Relaxed structures: Sr2TiPtO6

The Ti and Pt atoms of Sr2TiPtO6 were arranged in different patterns on the sites that they share. All patterns used one cell of 20 atoms with 4 of these sites, and the atoms and the lattice relaxed.

Sr2TiPtO6 (I4/m), relaxed in r2SCAN (VASP):
{"group": "I4/m", "cell": {"a": 5.539, "c": 7.934}, "sites": [["O", "4e", 0, 0, 0.2532], ["O", "8h", 0.2111, 0.2813, 0.5], ["Pt", "2a", 0, 0, 0], ["Sr", "4d", 0, 0.5, 0.25], ["Ti", "2b", 0, 0, 0.5]]}

Sr2TiPtO6 (I4/m), relaxed in PBEsol (VASP):
{"group": "I4/m", "cell": {"a": 5.508, "c": 7.893}, "sites": [["O", "4e", 0, 0, 0.2529], ["O", "8h", 0.2098, 0.2832, 0.5], ["Pt", "2a", 0, 0, 0], ["Sr", "4d", 0, 0.5, 0.25], ["Ti", "2b", 0, 0, 0.5]]}

Sr2TiPtO6 (P4/mcc), unstable to distortion according to a learned potential, relaxed in PBEsol (VASP):
{"group": "P4/mcc", "cell": {"a": 5.477, "c": 8.05}, "sites": [["O", "2a", 0, 0, 0.25], ["O", "2c", 0.5, 0.5, 0.25], ["O", "8m", 0.207, 0.2852, 0], ["Pt", "2d", 0.5, 0.5, 0], ["Sr", "4f", 0, 0.5, 0.25], ["Ti", "2b", 0, 0, 0]]}

Sr2TiPtO6 (P4/mbm), relaxed in PBEsol (VASP):
{"group": "P4/mbm", "cell": {"a": 5.519, "c": 7.897}, "sites": [["O", "4e", 0, 0, 0.2459], ["O", "4g", 0.2384, 0.2616, 0], ["O", "4h", 0.1785, 0.6785, 0.5], ["Pt", "2b", 0, 0, 0.5], ["Sr", "4f", 0, 0.5, 0.2384], ["Ti", "2a", 0, 0, 0]]}
